Relaxed crystal structures

BaFe2S4 (I4/m), relaxed in PBE:
{"group": "I4/m", "cell": {"a": 7.733, "c": 5.187}, "sites": [["Ba", "2a", 0, 0, 0], ["Fe", "4d", 0, 0.5, 0.25], ["S", "8h", 0.196, 0.6172, 0]]}

BaFeON (P21), relaxed in PBE:
{"group": "P2_1", "cell": {"a": 6.784, "b": 6.33, "c": 10.24, "beta": 90.19}, "sites": [["Ba", "2a", 0.0682, 0, 0.2339], ["Ba", "2a", 0.3248, 0.1121, 0.5942], ["Ba", "2a", 0.3748, 0.5209, 0.068], ["Fe", "2a", 0.1474, 0.9781, 0.8738], ["Fe", "2a", 0.1648, 0.4497, 0.3725], ["Fe", "2a", 0.4675, 0.6298, 0.7419], ["O", "2a", 0.0725, 0.4318, 0.5285], ["O", "2a", 0.2356, 0.1337, 0.0004], ["O", "2a", 0.4703, 0.8564, 0.2385], ["N", "2a", 0.034, 0.5415, 0.2389], ["N", "2a", 0.2805, 0.7586, 0.8299], ["N", "2a", 0.3698, 0.2981, 0.3403]]}

BaFe2OS2 (Pmmn), relaxed in PBE:
{"group": "Pmmn", "origin": 1, "cell": {"a": 9.377, "b": 3.897, "c": 6.526}, "sites": [["Ba", "2b", 0, 0.5, 0.5016], ["Fe", "4f", 0.1833, 0, 0.1124], ["S", "4f", 0.2083, 0, 0.7658], ["O", "2a", 0, 0, 0.2266]]}

BaFe2O4 (C2), relaxed in PBE:
{"group": "C2", "cell": {"a": 5.425, "b": 9.382, "c": 9.065, "beta": 92.85}, "sites": [["Ba", "2a", 0, -0.0093, 0], ["Ba", "2b", 0, 0, 0.5], ["Fe", "4c", 0.0141, 0.3303, 0.801], ["Fe", "4c", 0.5201, 0.1656, 0.6976], ["O", "2a", 0, 0.3738, 0], ["O", "2b", 0, 0.7137, 0.5], ["O", "4c", 0.3756, -0.0129, 0.7054], ["O", "4c", 0.8542, 0.1583, 0.7569], ["O", "4c", 0.8514, 0.8132, 0.7818]]}
